Relaxed point defects in CaGaI3 (Pnma)

Each is one defect in a periodic cell, named by the atoms that it adds and removes. Nearby atoms may have rearranged, and its site needn't be the most stable one. Unless it was free, the lattice is the bulk crystal's, which may come from another functional.

One Ga vacancy (Ca12Ga11I36, net moment 1 μB), relaxed in r2SCAN:
59
Lattice="11.2021 0 0 22.4042 13.5366 0 22.4042 0 16.3592" pbc="T T T"
I 18.641 5.681 0.32
I 18.63 10.134 0.285
I 7.532 1.128 0.552
Ca 13.087 1.138 0.701
Ca 13.075 5.636 0.738
Ca 24.292 10.165 0.729
I 22.354 7.905 1.846
I 33.582 12.415 1.812
I 11.175 3.382 1.865
Ga 16.449 3.368 2.543
Ga 27.719 12.422 2.505
Ga 27.61 7.912 2.633
I 14.592 1.125 3.392
I 25.751 10.154 3.434
I 14.518 5.651 3.452
I 20.154 5.636 4.716
I 31.362 10.147 4.722
I 8.991 1.124 4.758
Ga 22.07 3.38 5.629
Ga 22.058 7.897 5.608
Ga 33.278 12.397 5.616
I 16.726 3.375 6.308
I 27.92 7.896 6.318
I 39.134 12.401 6.314
Ca 18.644 1.12 7.419
Ca 29.838 5.632 7.396
Ca 29.849 10.151 7.403
I 13.035 1.112 7.878
I 24.238 5.632 7.885
I 35.445 10.153 7.894
I 20.557 3.388 8.438
I 31.758 7.887 8.422
I 42.974 12.395 8.426
Ca 26.154 3.364 8.919
Ca 26.141 7.89 8.928
Ca 37.372 12.409 8.927
I 16.877 1.126 10.004
I 28.064 5.632 9.996
I 39.281 10.134 10.013
Ga 22.726 1.105 10.661
Ga 33.928 5.635 10.654
Ga 33.93 10.163 10.681
I 24.585 3.381 11.565
I 35.807 7.886 11.59
I 47.023 12.398 11.583
I 41.456 12.318 12.936
I 41.335 7.759 12.982
I 29.982 3.454 13.091
Ga 39.433 10.486 13.854
Ga 28.881 5.636 14.078
I 22.439 1.134 14.483
I 33.595 5.605 14.544
I 44.88 10.184 14.502
Ca 43.037 7.978 15.632
Ca 42.883 12.447 15.626
Ca 31.75 3.276 15.702
I 37.401 3.412 16.073
I 37.388 7.882 16.083
I 48.614 12.416 16.068
